Relaxed crystal structures

Nb3B2 (P4/mbm), relaxed in LDA:
{"group": "P4/mbm", "cell": {"a": 6.129, "c": 3.251}, "sites": [["Nb", "2a", 0, 0, 0], ["Nb", "4h", 0.179, 0.679, 0.5], ["B", "4g", 0.3948, 0.8948, 0]]}
